Relaxed surfaces of TaSeO3F3 (P3)

Miller indices refer to the conventional cell with roughly a = 5.1 Å, c = 5.0 Å. A slab's termination, or an adsorbate's site, needn't be the most stable one. Unless it was free, the lattice is the bulk crystal's, which may come from another functional.

A (0001) slab (9 F, 9 O, 3 Se and 3 Ta atoms), relaxed in r2SCAN+rVV10 with the first 8 atoms held:
24
Lattice="5.1017 0 0 -2.5509 4.4182 0 0 0 27.922" pbc="T T F"
F 0.584 1.414 12.435
F -1.618 3.206 12.435
F 1.034 4.216 12.435
Ta 0 0 13.549
O 1.596 0.304 14.684
O 4.041 1.23 14.684
O 2.016 2.884 14.684
Se 2.551 1.473 15.487
F 0.695 1.411 7.174
F -1.676 3.11 7.174
F 0.981 4.315 7.174
Ta 0 0 8.144
O 1.58 0.277 9.42
O 4.072 1.23 9.42
O 2.001 2.911 9.42
Se 2.551 1.473 10.133
F 0.654 1.426 17.84
F -1.643 3.139 17.84
F 0.989 4.272 17.84
Ta 0 0 18.845
O 1.581 0.274 20.105
O 4.074 1.232 20.105
O 1.998 2.912 20.105
Se 2.551 1.473 20.818

A (10-12) slab (15 F, 15 O, 5 Se and 5 Ta atoms), relaxed in r2SCAN+rVV10 with the first 18 atoms held:
40
Lattice="5.1017 0 0 0 10.1458 0 0 0 27.5609" pbc="T T F"
O 3.086 6.967 11.422
F 4.169 1.734 11.792
F 1.517 0.854 12.289
O 0.955 5.366 12.325
O 3.612 4.559 12.78
F 4.518 9.592 13.083
Ta 0 1.225 13.358
O 0.535 3.119 13.593
Se 0 4.742 13.598
F 1.618 8.032 13.963
O 3.506 1.518 14.496
F 4.067 7.151 14.46
O 1.061 0.711 14.951
F 1.967 5.744 15.254
Ta 2.551 7.523 15.529
Se 2.551 0.894 15.769
O 3.086 9.417 15.764
F 4.169 4.184 16.134
F 1.585 8.202 7.986
F 4.945 10.124 8.113
F 4.31 7.04 8.424
Ta 0.072 8.542 9.016
F 1.597 5.725 9.69
F 4.06 4.701 10.127
O 3.55 9.094 10.057
O 1.048 8.489 10.626
F 1.884 3.275 10.87
Ta 2.528 4.982 11.143
Se 2.649 8.57 11.404
F 1.577 3.35 16.648
O 0.95 7.787 16.698
F 4.757 1.762 17.234
O 3.58 7.024 17.17
Ta 5.092 3.568 17.677
Se 5.089 7.143 17.946
O 0.464 5.536 18.036
O 3.496 3.582 18.763
O 2.568 1.031 18.898
O 0.993 3.135 19.318
Se 2.538 2.422 19.713

A (10-11) slab (12 F, 12 O, 4 Se and 4 Ta atoms), relaxed in r2SCAN+rVV10 with the first 14 atoms held:
32
Lattice="5.1017 0 0 -2.5509 6.6615 0 0 0 29.3773" pbc="T T F"
O 0.535 3.733 12.008
Ta 0 1.866 12.402
F 4.518 0.094 12.723
O 3.506 2.514 13.383
O 1.061 1.899 14.076
F -0.933 5.568 14.063
Se 2.551 2.339 14.79
F 1.517 4.897 14.82
O 3.086 0.802 15.314
Ta 0 5.597 15.709
F -0.584 3.825 16.029
O -1.596 6.245 16.69
F 1.618 2.637 17.37
O 1.061 5.631 17.383
F 2.391 5.988 8.103
F -1.046 4.033 8.42
F 1.701 3.06 9.193
Ta 2.577 4.663 9.365
O 0.95 5.481 10.205
F 4.163 1.942 10.76
O -1.528 4.954 10.926
F 1.502 1.147 11.472
Se 0.063 5.308 11.652
F 4.122 2.032 18.079
Se 2.551 6.074 18.138
O 3.036 4.557 18.678
Ta 2.567 2.61 19.04
F 2.214 0.745 19.156
O 0.964 2.951 20.04
O 3.572 2.685 20.706
O 0.04 0.56 20.928
Se 0.018 2.125 21.305

A (11-20) slab (15 F, 15 O, 5 Se and 5 Ta atoms), relaxed in r2SCAN+rVV10 with the first 14 atoms held:
40
Lattice="4.9854 0 0 0 8.8365 0 0 0 28.1099" pbc="T T F"
F 1.379 3.004 12.101
F 1.379 5.631 12.451
F 1.379 0.202 12.552
O 3.628 7.606 13.007
O 3.628 4.114 13.113
O 3.628 1.534 13.534
Ta 2.493 0 14.068
Se 4.43 2.945 14.068
F 1.379 7.422 14.652
F 1.379 1.213 15.001
F 1.379 4.62 15.103
O 3.628 3.188 15.558
O 3.628 8.533 15.664
O 3.628 5.952 16.084
F 2.899 7.996 7.607
O 3.032 4.049 7.828
O 3.721 1.532 8.404
Se 4.163 3.273 8.64
Ta 2.649 0.157 9.138
F 1.341 1.428 9.536
F 1.271 7.724 9.57
F 1.315 4.745 10.051
O 3.577 3.294 10.354
O 3.737 8.58 10.609
O 3.633 5.995 10.966
Ta 2.486 4.389 11.479
Se 4.489 7.297 11.577
Ta 2.503 4.406 16.632
Se 4.468 7.341 16.576
F 1.462 2.982 17.305
F 1.38 5.625 17.582
F 1.457 0.014 17.699
O 3.761 7.621 18.11
O 3.707 4.215 18.16
O 3.831 1.621 18.744
Ta 2.741 0.203 19.064
Se 4.331 3.314 19.496
F 1.372 1.019 20.054
O 3.244 3.486 20.647
F 3.214 8.109 20.594
